Relaxed crystal structures

BaZrF6 (P21/c), relaxed in r2SCAN+rVV10:
{"group": "P2_1/c", "cell": {"a": 6.458, "b": 9.395, "c": 9.169, "beta": 127.21}, "sites": [["Ba", "4e", 0.0893, 0.1807, 0.3604], ["Zr", "4e", 0.38, 0.5371, 0.6367], ["F", "4e", 0.0451, 0.0318, 0.8856], ["F", "4e", 0.1797, 0.722, 0.5298], ["F", "4e", 0.2249, 0.0421, 0.6774], ["F", "4e", 0.3399, 0.1576, 0.2113], ["F", "4e", 0.4247, 0.6037, 0.8614], ["F", "4e", 0.4815, 0.624, 0.4695]]}

Ca5Zr3F22 (P21212), relaxed in r2SCAN+rVV10:
{"group": "P2_12_12", "cell": {"a": 7.367, "b": 9.951, "c": 9.819}, "sites": [["Ca", "2a", 0, 0, 0.0204], ["Ca", "2a", 0, 0, 0.4619], ["Ca", "2b", 0, 0.5, 0.9411], ["Ca", "4c", 0.2372, 0.289, 0.2472], ["Zr", "2b", 0, 0.5, 0.5396], ["Zr", "4c", 0.2474, 0.2127, 0.7782], ["F", "4c", 0.0035, 0.1971, 0.8802], ["F", "4c", 0.0163, 0.6551, 0.1198], ["F", "4c", 0.0571, 0.8525, 0.2881], ["F", "4c", 0.0638, 0.1541, 0.6286], ["F", "4c", 0.081, 0.6176, 0.371], ["F", "4c", 0.0885, 0.3911, 0.7157], ["F", "4c", 0.2163, 0.0091, 0.8291], ["F", "4c", 0.2221, 0.6114, 0.6053], ["F", "4c", 0.2261, 0.3933, 0.469], ["F", "4c", 0.2391, 0.113, 0.1048], ["F", "4c", 0.2415, 0.8515, 0.0645]]}

Na5Zr2F13 (C2/m), relaxed in r2SCAN+rVV10:
{"group": "C2/m", "cell": {"a": 11.48, "b": 5.455, "c": 8.357, "beta": 97.1}, "sites": [["Na", "2a", 0, 0, 0], ["Na", "4i", 0.1638, 0, 0.4278], ["Na", "4i", 0.278, 0, 0.845], ["Zr", "4i", 0.4264, 0, 0.2543], ["F", "2d", 0, 0.5, 0.5], ["F", "8j", 0.0628, 0.2599, 0.2481], ["F", "8j", 0.1346, 0.272, 0.9324], ["F", "8j", 0.1827, 0.2604, 0.6429]]}

Ag2ZrF7 (C2/c), relaxed in r2SCAN+rVV10:
{"group": "C2/c", "cell": {"a": 11.892, "b": 6.245, "c": 7.383, "beta": 121.41}, "sites": [["Ag", "8f", 0.164, -0.0056, 0.2267], ["Zr", "4e", 0, 0.5049, 0.25], ["F", "4e", 0, 0.8841, 0.25], ["F", "8f", 0.0771, 0.3564, 0.0586], ["F", "8f", 0.1229, 0.2596, 0.4279], ["F", "8f", 0.1868, 0.3719, 0.8338]]}

Ag2ZrF7 (Cmcm), relaxed in r2SCAN+rVV10:
{"group": "Cmcm", "cell": {"a": 6.931, "b": 10.572, "c": 8.096}, "sites": [["Ag", "4a", 0, 0, 0], ["Ag", "4c", 0, 0.6988, 0.25], ["Zr", "4c", 0, 0.303, 0.25], ["F", "4c", 0, 0.4915, 0.25], ["F", "8g", 0.2902, 0.3649, 0.25], ["F", "8g", 0.1715, 0.1405, 0.25], ["F", "8f", 0, 0.2894, 0.0015]]}
